Relaxed structures from a DFT study of a free-standing (010) film of 6 cation layers cut from polar orthorhombic (Pca21) Hf0.5Zr0.5O2; polar axis c, Hf and Zr in alternate planes, with 2 HCl taken up on each face per 27 Å² cell

They can include metastable forms, forms that only their symmetry keeps from distorting, and reference structures, such as a clean host or a free molecule. Many lattices were held, and may come from another functional. Learned potentials proposed many of the starting structures, and made any amorphous part.

A film (4 Cl, 4 H, 6 Hf, 24 O and 6 Zr atoms), relaxed in r2SCAN+rVV10:
44
Lattice="5.0614 0 0 -0.0189 5.2481 0 0 0 31" pbc="T T F"
Cl 4.112 2.912 6.996
Cl 1.585 4.888 7.067
H 4.026 0.284 7.678
H 1.468 2.31 7.665
O 4.208 0.502 8.604
O 1.649 2.097 8.593
Zr 3.688 2.461 9.323
Hf 1.157 0.177 9.355
O 5.002 3.849 10.259
O 2.454 4.033 10.259
O 2.452 1.291 10.715
O 4.997 1.347 10.714
Hf 1.213 2.802 11.634
Zr 3.732 5.084 11.643
O 3.086 3.273 12.583
O 0.563 4.56 12.61
O 3.097 0.651 13.386
O 0.576 1.934 13.361
Hf 1.233 0.178 14.339
Zr 3.756 2.459 14.328
O 5.024 3.87 15.29
O 2.475 4.012 15.289
O 5.034 1.246 15.71
O 2.485 1.388 15.711
Hf 1.224 2.802 16.661
Zr 3.747 5.083 16.672
O 3.088 3.274 17.613
O 0.567 4.558 17.639
O 3.095 0.648 18.417
O 0.573 1.935 18.39
Hf 1.223 0.177 19.366
Zr 3.742 2.459 19.357
O 2.443 3.914 20.285
O 4.988 3.97 20.286
O 5.012 1.224 20.741
O 2.464 1.408 20.741
Hf 1.148 2.8 21.644
Zr 3.679 5.084 21.677
O 4.199 3.125 22.396
O 1.64 4.72 22.407
H 4.018 2.907 23.322
H 1.459 4.933 23.335
Cl 1.595 2.263 23.933
Cl 4.122 0.287 24.004

A film (4 Cl, 4 H, 6 Hf, 24 O and 6 Zr atoms), relaxed in r2SCAN+rVV10:
44
Lattice="5.0614 0 0 -0.0189 5.2481 0 0 0 31" pbc="T T F"
Cl 4.099 2.926 6.985
Cl 1.573 4.902 7.056
H 4.013 0.297 7.666
H 1.454 2.324 7.655
O 4.195 0.514 8.593
O 1.636 2.11 8.582
Hf 1.144 0.189 9.344
Zr 3.676 2.472 9.312
O 4.989 3.861 10.248
O 2.44 4.045 10.248
O 2.439 1.303 10.704
O 4.984 1.358 10.703
Hf 1.199 2.813 11.623
Zr 3.718 5.095 11.632
O 3.071 3.285 12.573
O 0.548 4.57 12.6
O 0.562 1.945 13.349
O 3.082 0.662 13.375
Hf 1.22 0.189 14.328
Zr 3.743 2.47 14.317
O 5.011 3.878 15.282
O 2.462 4.026 15.282
O 5.02 1.253 15.698
O 2.471 1.403 15.699
Hf 1.208 2.812 16.652
Zr 3.731 5.095 16.664
O 3.064 3.293 17.613
O 0.542 4.561 17.641
O 3.064 0.669 18.397
O 0.543 1.939 18.372
Hf 1.2 0.189 19.364
Zr 3.725 2.472 19.353
O 4.983 3.929 20.301
O 2.439 3.982 20.294
O 2.449 1.348 20.732
O 4.998 1.311 20.737
Hf 1.219 2.809 21.654
Zr 3.735 5.106 21.689
O 3.234 3.148 22.419
O 0.722 4.726 22.43
H 3.399 2.953 23.353
H 0.896 4.923 23.363
Cl 0.782 2.266 23.941
Cl 3.326 0.311 24.015
